Relaxed structures: Pm-3m HfIr3(100) on Cmcm BaPd(111)

8 cells of HfIr3(100) on 3 of BaPd(111), with [001] along [11-2]; the film is strained by −0.5% and −4.8% in the plane and +2.3% along its normal. The learned potential PET-MAD placed the film on the substrate, for up to three pairs of terminations. DFT then relaxed up to 6 Å on each side of the interface, with the rest of the substrate held and the rest of the film rigid, and the same atoms of each slab alone.

The interface (24 Ba, 24 Hf, 72 Ir and 24 Pd atoms), relaxed in r2SCAN+rVV10:
144
Lattice="-4.7688 6.1827 0 -14.1351 -6.1827 0 0 0 35.84" pbc="T T F"
Ba -17.229 -0.681 6.895
Ba -10.928 -0.681 6.895
Ba -4.627 -0.681 6.895
Pd -11.028 -3.93 7.091
Pd -9.496 2.252 7.091
Pd -3.195 2.252 7.091
Ba -14.183 -3.217 7.595
Ba -7.882 -3.217 7.595
Ba -6.349 2.965 7.595
Pd -14.154 0.046 7.851
Pd -7.853 0.046 7.851
Pd -1.552 0.046 7.851
Pd -15.734 -1.352 9.745
Pd -9.432 -1.352 9.745
Pd -3.131 -1.352 9.745
Ba -10.936 -4.247 10.078
Ba -9.404 1.936 10.078
Ba -3.102 1.936 10.078
Ba -12.648 -0.554 10.659
Ba -6.347 -0.554 10.659
Ba -4.815 5.629 10.659
Pd -14.175 -3.45 10.876
Pd -12.642 2.733 10.876
Pd -6.341 2.733 10.876
Ba -15.701 -1.523 12.934
Ba -9.351 -1.541 12.949
Pd -14.173 1.374 12.897
Pd -7.898 1.357 12.91
Pd -1.586 1.419 12.895
Ba -7.825 4.649 12.954
Ba -12.609 -3.987 13.687
Ba -4.845 2.184 13.698
Ba -11.102 2.119 13.766
Pd -4.918 5.455 13.93
Pd -6.523 -0.841 14.028
Pd -12.881 -0.849 14.102
Pd -6.121 4.515 16.244
Ba -15.182 -4.532 16.275
Ba -4.422 -1.069 16.327
Ba -13.846 1.363 16.274
Ba -10.748 -1.532 16.428
Ba -17.035 -1.116 16.433
Ba -7.804 1.18 16.407
Pd -7.308 -2.159 16.492
Pd -4.513 2.433 16.609
Pd -13.901 -1.63 16.744
Pd -11.941 -4.271 16.996
Pd -10.934 1.443 17.005
Ir -1.531 -0.362 18.68
Ir -3.046 1.58 18.668
Ir -7.075 3.415 18.68
Ir -5.608 1.326 18.767
Ir -9.788 -0.331 18.944
Ir -12.545 -0.097 18.92
Ir -15.288 0.258 18.901
Ir -12.231 2.745 18.911
Ir -13.246 -5.564 18.98
Ir -10.167 -3.156 18.983
Ir -12.95 -2.823 18.956
Ir -15.609 -2.457 18.954
Ir -7.134 -0.828 18.951
Ir -9.521 2.407 19.003
Ir -4.31 3.993 18.974
Ir -4.381 -1.093 19.108
Ir -11.694 -4.316 20.925
Hf -14.377 -3.972 20.921
Ir -8.711 -1.978 20.925
Hf -11.375 -1.6 20.884
Ir -14.044 -1.25 20.919
Hf -16.696 -0.83 20.912
Hf -8.406 0.755 20.92
Ir -11.103 1.109 20.924
Hf -13.772 1.462 20.87
Hf -6.07 -2.401 20.982
Ir -2.897 2.692 20.997
Hf -5.581 2.96 21.029
Ir -8.184 3.459 21.041
Ir -5.206 5.668 21.017
Hf -3.055 0.005 21.061
Ir -5.772 0.267 21.061
Ir -10.195 -3.159 22.941
Ir -12.854 -2.775 22.943
Ir -9.916 -0.451 22.947
Ir -12.577 -0.075 22.944
Ir -13.117 -5.47 22.976
Ir -15.505 -2.376 22.976
Ir -4.594 -1.232 23.02
Ir -7.27 -0.855 23.002
Ir -15.23 0.325 22.957
Ir -1.638 1.108 23.011
Ir -4.316 1.482 23.017
Ir -6.993 1.85 23.018
Ir -9.651 2.243 22.991
Ir -12.314 2.622 22.963
Ir -4.029 4.191 23.002
Ir -6.697 4.57 23.023
Ir -11.661 -4.32 25.019
Hf -14.323 -3.932 24.984
Hf -6.063 -2.386 24.984
Ir -8.723 -2.002 25.019
Hf -11.385 -1.613 24.984
Ir -14.045 -1.229 25.019
Hf -16.707 -0.841 24.984
Hf -3.125 -0.068 24.984
Ir -5.785 0.317 25.019
Hf -8.447 0.705 24.984
Ir -11.108 1.09 25.019
Hf -13.77 1.478 24.984
Ir -2.848 2.635 25.019
Hf -5.51 3.024 24.984
Ir -8.17 3.408 25.019
Ir -5.232 5.727 25.019
Ir -13.125 -5.481 27.031
Ir -10.187 -3.162 27.031
Ir -12.85 -2.776 27.01
Ir -15.509 -2.39 27.031
Ir -4.591 -1.23 27.01
Ir -7.25 -0.844 27.031
Ir -9.913 -0.458 27.01
Ir -12.572 -0.071 27.031
Ir -15.235 0.315 27.01
Ir -1.653 1.088 27.01
Ir -4.312 1.475 27.031
Ir -6.975 1.861 27.01
Ir -9.634 2.248 27.031
Ir -12.297 2.634 27.01
Ir -4.037 4.179 27.01
Ir -6.696 4.566 27.031
Ir -11.659 -4.323 28.981
Hf -14.321 -3.934 29.009
Hf -6.061 -2.388 29.009
Ir -8.721 -2.005 28.981
Hf -11.383 -1.615 29.009
Ir -14.043 -1.232 28.981
Hf -16.705 -0.842 29.009
Hf -3.123 -0.07 29.009
Ir -5.783 0.314 28.981
Hf -8.445 0.703 29.009
Ir -11.105 1.087 28.981
Hf -13.767 1.476 29.009
Ir -2.846 2.632 28.981
Hf -5.508 3.022 29.009
Ir -8.168 3.405 28.981
Ir -5.23 5.724 28.981

The strained slab of Pm-3m HfIr3(100) alone (24 Hf and 72 Ir atoms), relaxed in r2SCAN+rVV10:
96
Lattice="-4.7688 6.1827 0 -14.1351 -6.1827 0 0 0 24" pbc="T T F"
Ir -1.555 -0.418 6.855
Ir -5.548 1.384 6.868
Ir -3.038 1.581 6.865
Ir -7.061 3.359 6.851
Ir -13.186 -5.545 7.124
Ir -10.164 -3.164 7.113
Ir -12.878 -2.805 7.124
Ir -15.586 -2.43 7.126
Ir -4.396 -1.103 7.118
Ir -7.15 -0.793 7.126
Ir -9.864 -0.416 7.124
Ir -12.578 -0.057 7.113
Ir -15.25 0.319 7.135
Ir -9.554 2.318 7.123
Ir -12.259 2.64 7.135
Ir -4.208 4.065 7.118
Hf -14.352 -3.965 9.03
Hf -11.37 -1.611 9.049
Hf -8.388 0.741 9.031
Ir -11.672 -4.318 9.079
Hf -6.057 -2.394 9.058
Ir -8.7 -1.975 9.076
Ir -14.041 -1.247 9.077
Hf -16.684 -0.827 9.059
Hf -3.052 -0.012 9.115
Ir -5.737 0.266 9.145
Ir -11.069 1.096 9.08
Hf -13.755 1.48 9.06
Ir -2.868 2.696 9.146
Hf -5.555 2.973 9.114
Ir -8.194 3.459 9.139
Ir -5.182 5.683 9.139
Ir -13.109 -5.467 11.106
Ir -10.181 -3.154 11.086
Ir -12.846 -2.774 11.086
Ir -15.492 -2.377 11.108
Ir -4.58 -1.228 11.127
Ir -7.249 -0.844 11.108
Ir -9.895 -0.448 11.086
Ir -12.56 -0.068 11.086
Ir -15.222 0.322 11.1
Ir -1.632 1.103 11.116
Ir -4.303 1.481 11.114
Ir -6.973 1.857 11.116
Ir -9.631 2.245 11.106
Ir -12.287 2.638 11.1
Ir -4.025 4.189 11.127
Ir -6.688 4.572 11.112
Ir -11.647 -4.316 13.141
Hf -14.309 -3.928 13.105
Hf -6.049 -2.383 13.105
Ir -8.709 -1.998 13.141
Hf -11.371 -1.61 13.105
Ir -14.031 -1.225 13.141
Hf -16.693 -0.837 13.105
Hf -3.112 -0.064 13.105
Ir -5.772 0.321 13.141
Hf -8.434 0.709 13.105
Ir -11.094 1.093 13.141
Hf -13.756 1.482 13.105
Ir -2.834 2.639 13.141
Hf -5.496 3.027 13.105
Ir -8.156 3.412 13.141
Ir -5.218 5.73 13.141
Ir -12.837 -2.772 15.131
Ir -4.577 -1.227 15.131
Ir -9.899 -0.454 15.131
Ir -15.221 0.319 15.131
Ir -1.639 1.092 15.131
Ir -6.961 1.865 15.131
Ir -12.283 2.638 15.131
Ir -4.024 4.183 15.131
Ir -13.111 -5.477 15.153
Ir -10.174 -3.159 15.153
Ir -15.496 -2.386 15.153
Ir -7.236 -0.84 15.153
Ir -12.558 -0.067 15.153
Ir -4.298 1.478 15.153
Ir -9.62 2.251 15.153
Ir -6.683 4.57 15.153
Ir -11.645 -4.32 17.103
Hf -14.307 -3.93 17.131
Hf -6.047 -2.384 17.131
Ir -8.707 -2.001 17.103
Hf -11.369 -1.611 17.131
Ir -14.029 -1.228 17.103
Hf -16.691 -0.839 17.131
Hf -3.109 -0.066 17.131
Ir -5.769 0.318 17.103
Hf -8.431 0.707 17.131
Ir -11.092 1.09 17.103
Hf -13.754 1.48 17.131
Ir -2.832 2.636 17.103
Hf -5.494 3.026 17.131
Ir -8.154 3.409 17.103
Ir -5.216 5.727 17.103

The interface (24 Ba, 24 Hf, 72 Ir and 24 Pd atoms), relaxed in r2SCAN+rVV10:
144
Lattice="-4.7688 6.1827 0 -14.1351 -6.1827 0 0 0 35.84" pbc="T T F"
Ba -17.229 -0.681 6.764
Ba -10.928 -0.681 6.764
Ba -4.627 -0.681 6.764
Pd -11.028 -3.93 6.961
Pd -9.496 2.252 6.961
Pd -3.195 2.252 6.961
Ba -14.183 -3.217 7.465
Ba -7.882 -3.217 7.465
Ba -6.349 2.965 7.465
Pd -14.154 0.046 7.721
Pd -7.853 0.046 7.721
Pd -1.552 0.046 7.721
Pd -15.734 -1.352 9.615
Pd -9.432 -1.352 9.615
Pd -3.131 -1.352 9.615
Ba -10.936 -4.247 9.948
Ba -9.404 1.936 9.948
Ba -3.102 1.936 9.948
Ba -12.648 -0.554 10.528
Ba -6.347 -0.554 10.528
Ba -4.815 5.629 10.528
Pd -14.175 -3.45 10.745
Pd -12.642 2.733 10.745
Pd -6.341 2.733 10.745
Ba -15.708 -1.493 12.697
Ba -9.383 -1.499 12.848
Pd -14.156 1.344 12.795
Pd -1.598 1.434 12.781
Ba -7.838 4.717 12.755
Pd -7.926 1.484 12.85
Ba -11.15 2.196 13.63
Ba -12.661 -3.974 13.653
Pd -6.302 -0.666 13.69
Ba -4.852 2.225 13.681
Pd -4.759 5.415 13.735
Pd -12.973 -0.906 14.143
Pd -7.833 -1.798 15.652
Ba -1.227 1.031 16.006
Ba -16.862 -1.511 16.125
Ba -14.062 1.281 16.091
Ba -7.682 1.281 16.239
Ba -4.508 -1.281 16.27
Ba -10.875 -1.194 16.435
Pd -13.87 -2.357 16.808
Pd -5.798 4.203 16.947
Pd -12.351 -4.762 17.038
Pd -4.052 1.897 17.025
Pd -11.304 2.58 17.077
Hf -7.856 -1.804 19.034
Ir -2.343 0.137 19.024
Ir -13.496 -3.679 19.132
Ir -15.895 -0.589 19.058
Ir -12.942 1.692 19.132
Hf -10.81 -4.07 19.24
Hf -16.138 -3.33 19.184
Ir -5.195 -2.142 19.156
Hf -13.241 -0.982 19.185
Hf -18.572 -0.208 19.171
Hf -4.996 0.564 19.247
Ir -7.644 0.901 19.228
Hf -10.269 1.34 19.219
Ir -4.659 3.279 19.165
Hf -7.321 3.613 19.21
Ir -10.529 -1.365 19.271
Ir -12.312 -5.251 21.137
Ir -14.969 -4.864 21.133
Ir -14.692 -2.146 21.128
Ir -17.338 -1.759 21.144
Ir -3.475 1.713 21.143
Ir -5.872 4.811 21.138
Ir -9.333 -2.925 21.163
Ir -12.034 -2.543 21.17
Ir -3.76 -0.996 21.164
Ir -6.436 -0.635 21.169
Ir -9.073 -0.233 21.217
Ir -11.752 0.17 21.18
Ir -14.41 0.554 21.161
Ir -6.142 2.1 21.18
Ir -8.806 2.48 21.193
Ir -11.472 2.875 21.165
Hf -10.833 -4.087 23.174
Ir -13.496 -3.705 23.183
Hf -16.152 -3.309 23.178
Ir -5.229 -2.156 23.19
Hf -7.889 -1.773 23.206
Ir -10.553 -1.384 23.197
Hf -13.219 -1.001 23.186
Ir -15.873 -0.606 23.181
Hf -18.536 -0.224 23.179
Ir -2.292 0.168 23.182
Hf -4.951 0.548 23.178
Ir -7.613 0.935 23.204
Hf -10.279 1.322 23.192
Ir -12.938 1.707 23.193
Ir -4.673 3.256 23.189
Hf -7.333 3.649 23.19
Ir -12.299 -5.246 25.2
Ir -14.958 -4.859 25.212
Ir -9.361 -2.928 25.2
Ir -12.021 -2.541 25.212
Ir -14.683 -2.155 25.2
Ir -17.343 -1.768 25.212
Ir -3.761 -0.995 25.212
Ir -6.423 -0.609 25.2
Ir -9.083 -0.222 25.212
Ir -11.745 0.164 25.2
Ir -14.405 0.551 25.212
Ir -3.486 1.709 25.2
Ir -6.145 2.096 25.212
Ir -8.808 2.482 25.2
Ir -11.467 2.869 25.212
Ir -5.87 4.801 25.2
Hf -10.831 -4.086 27.188
Ir -13.491 -3.7 27.222
Hf -16.153 -3.313 27.188
Ir -5.231 -2.155 27.222
Hf -7.893 -1.768 27.188
Ir -10.553 -1.382 27.222
Hf -13.215 -0.995 27.188
Ir -15.876 -0.609 27.222
Hf -18.537 -0.222 27.188
Ir -2.294 0.164 27.222
Hf -4.955 0.551 27.188
Ir -7.616 0.937 27.222
Hf -10.277 1.324 27.188
Ir -12.938 1.71 27.222
Ir -4.678 3.255 27.222
Hf -7.34 3.642 27.188
Ir -12.297 -5.248 29.142
Ir -9.359 -2.93 29.142
Ir -14.681 -2.157 29.142
Ir -6.422 -0.611 29.142
Ir -11.744 0.161 29.142
Ir -3.484 1.707 29.142
Ir -8.806 2.48 29.142
Ir -5.868 4.798 29.142
Ir -14.956 -4.862 29.154
Ir -12.018 -2.544 29.154
Ir -17.34 -1.771 29.154
Ir -3.759 -0.998 29.154
Ir -9.081 -0.225 29.154
Ir -14.403 0.547 29.154
Ir -6.143 2.093 29.154
Ir -11.465 2.866 29.154

The strained slab of Pm-3m HfIr3(100) alone (24 Hf and 72 Ir atoms), relaxed in r2SCAN+rVV10:
96
Lattice="-4.7688 6.1827 0 -14.1351 -6.1827 0 0 0 23.04" pbc="T T F"
Hf -10.825 -4.081 6.535
Ir -13.486 -3.696 6.538
Hf -16.147 -3.308 6.535
Ir -5.226 -2.15 6.537
Hf -7.887 -1.763 6.535
Ir -10.547 -1.377 6.537
Hf -13.209 -0.991 6.535
Ir -15.869 -0.604 6.537
Hf -18.53 -0.218 6.535
Ir -2.287 0.169 6.538
Hf -4.949 0.555 6.535
Ir -7.61 0.942 6.538
Hf -10.271 1.328 6.535
Ir -12.932 1.714 6.538
Ir -4.673 3.259 6.537
Hf -7.334 3.647 6.535
Ir -12.293 -5.241 8.509
Ir -14.954 -4.855 8.525
Ir -9.355 -2.923 8.509
Ir -12.016 -2.536 8.524
Ir -14.677 -2.15 8.509
Ir -17.338 -1.763 8.524
Ir -3.756 -0.99 8.524
Ir -6.418 -0.604 8.509
Ir -9.079 -0.218 8.524
Ir -11.74 0.169 8.509
Ir -14.401 0.555 8.524
Ir -3.48 1.714 8.509
Ir -6.141 2.101 8.524
Ir -8.802 2.487 8.509
Ir -11.463 2.874 8.524
Ir -5.864 4.806 8.509
Hf -10.824 -4.082 10.541
Ir -13.485 -3.695 10.531
Hf -16.146 -3.309 10.541
Ir -5.226 -2.15 10.531
Hf -7.887 -1.763 10.541
Ir -10.548 -1.377 10.531
Hf -13.209 -0.99 10.541
Ir -15.87 -0.604 10.531
Hf -18.531 -0.218 10.541
Ir -2.288 0.169 10.531
Hf -4.949 0.555 10.541
Ir -7.61 0.942 10.531
Hf -10.271 1.328 10.541
Ir -12.932 1.715 10.531
Ir -4.672 3.26 10.531
Hf -7.333 3.647 10.541
Ir -12.294 -5.241 12.547
Ir -9.356 -2.923 12.547
Ir -14.678 -2.15 12.547
Ir -6.418 -0.604 12.547
Ir -11.741 0.169 12.547
Ir -3.481 1.714 12.547
Ir -8.803 2.487 12.547
Ir -5.865 4.806 12.547
Ir -14.953 -4.854 12.559
Ir -12.016 -2.536 12.559
Ir -17.338 -1.763 12.559
Ir -3.756 -0.99 12.559
Ir -9.078 -0.217 12.559
Ir -14.4 0.556 12.559
Ir -6.14 2.101 12.559
Ir -11.463 2.874 12.559
Hf -10.826 -4.081 14.535
Hf -16.148 -3.308 14.535
Hf -7.888 -1.762 14.535
Hf -13.21 -0.99 14.535
Hf -18.532 -0.217 14.535
Hf -4.95 0.556 14.535
Hf -10.272 1.329 14.535
Hf -7.335 3.647 14.535
Ir -13.486 -3.695 14.569
Ir -5.226 -2.149 14.569
Ir -10.549 -1.377 14.569
Ir -15.871 -0.604 14.569
Ir -2.289 0.169 14.569
Ir -7.611 0.942 14.569
Ir -12.933 1.715 14.569
Ir -4.673 3.26 14.569
Ir -12.292 -5.243 16.489
Ir -14.951 -4.857 16.501
Ir -9.354 -2.925 16.489
Ir -12.014 -2.539 16.501
Ir -14.676 -2.152 16.489
Ir -17.336 -1.766 16.501
Ir -3.754 -0.993 16.501
Ir -6.417 -0.606 16.489
Ir -9.076 -0.22 16.501
Ir -11.739 0.167 16.489
Ir -14.398 0.553 16.501
Ir -3.479 1.712 16.489
Ir -6.138 2.098 16.501
Ir -8.801 2.485 16.489
Ir -11.46 2.871 16.501
Ir -5.863 4.804 16.489
